Relaxed surfaces of ReAu5Bi3Sb3As6 (P-3)

Miller indices refer to the conventional cell with roughly a = 9.3 Å, c = 11.1 Å. A slab's termination, or an adsorbate's site, needn't be the most stable one. Unless it was free, the lattice is the bulk crystal's, which may come from another functional.

A (11-20) slab (36 As, 30 Au, 18 Bi, 6 Re and 18 Sb atoms), relaxed in r2SCAN with the first 36 atoms held:
108
Lattice="10.9759 0 0 0 16.2082 0 0 0 27.6878" pbc="T T F"
Sb 1.473 6.121 11.939
As 5.026 11.73 11.99
As 8.536 0.834 12.06
As 8.536 4.647 12.195
Sb 1.473 10.212 12.155
As 5.026 15.468 12.308
Au 0 0 13.228
Bi 0.185 2.701 13.228
Bi 3.155 2.701 13.228
Re 7.29 2.701 13.228
Au 0 8.104 13.228
Bi 4.042 8.104 13.228
Bi 6.934 8.104 13.228
Au 7.179 10.853 13.204
Re 3.686 13.507 13.228
Bi 7.821 13.507 13.228
Bi 10.791 13.507 13.228
Au 3.797 5.355 13.253
As 5.95 0.741 14.148
Sb 9.503 5.996 14.301
As 2.44 11.561 14.261
As 2.44 15.374 14.397
As 5.95 4.479 14.466
Sb 9.503 10.087 14.517
As 8.536 2.623 15.43
As 5.026 13.323 15.386
Sb 9.503 0.125 15.545
Au 3.797 1.353 15.514
Au 7.179 14.813 15.538
Au 0 4.052 15.568
Au 7.179 6.751 15.621
Sb 1.473 7.979 15.59
Au 3.797 9.5 15.597
Au 0 12.156 15.568
As 2.44 5.481 15.706
As 5.95 10.989 15.749
Sb 1.523 14.107 7.295
Sb 1.755 1.648 7.408
As 8.662 12.252 7.64
As 5.228 4.259 7.748
As 8.708 8.904 7.842
As 5.041 6.988 7.865
Bi 7.709 5.944 8.133
Bi 0.314 11.461 8.075
Bi 4.49 10.793 8.25
Bi 7.316 0.214 8.334
Bi 0.752 5.28 8.309
Bi 4.186 0.06 8.404
Au 0.097 16.054 8.636
Au 0.044 8.195 8.74
Au 7.144 3.031 8.938
Re 7.303 10.539 8.86
Au 3.692 13.513 8.856
Re 3.53 5.332 9.071
As 2.552 3.091 9.513
Sb 9.425 14.035 9.49
As 2.32 7.465 9.718
As 5.911 8.56 9.701
Sb 9.556 1.939 9.756
As 5.967 12.664 9.871
Au 10.858 4.147 10.762
Au 3.747 9.536 10.779
Au 10.958 12.09 10.823
As 4.971 5.162 10.943
Au 7.25 6.519 10.897
As 8.56 10.698 10.894
Au 7.168 14.988 10.856
Au 3.846 1.22 10.962
Sb 9.454 8.197 10.96
Sb 1.482 16.028 10.988
As 2.329 13.514 11.171
As 5.869 2.823 11.251
As 4.981 3.55 16.543
As 8.478 8.877 16.625
Sb 1.426 14.225 16.555
As 4.958 7.33 16.717
Sb 1.513 2.167 16.862
As 8.749 12.7 16.91
Bi 1.966 10.824 17.506
Au 3.702 13.228 17.63
Au 7.129 2.646 17.653
Au 10.806 8.255 17.712
Bi 4.214 15.992 17.82
Au 0.139 0.041 17.889
Bi 8.049 5.358 17.908
Re 3.616 5.538 17.878
Re 7.344 10.737 17.879
Bi 0.491 5.479 18.227
Bi 7.169 15.762 18.273
As 5.861 8.781 18.486
As 2.552 3.483 18.996
As 5.192 11.69 18.995
Sb 9.752 14.072 19.097
Au 10.959 2.823 19.315
Bi 9.898 10.486 19.304
As 5.652 5.388 19.425
As 2.782 7.204 19.36
Au 3.663 9.532 19.379
Au 7.212 13.113 19.42
Sb 8.619 1.766 19.835
Au 0.847 12.502 19.836
Au 4.125 1.678 19.937
Au 7.365 7.324 19.947
Sb 2.014 16.139 20.034
As 6.199 3.023 20.101
As 2.987 13.627 20.127
Sb 10.011 7.484 20.291
As 7.454 9.914 20.376
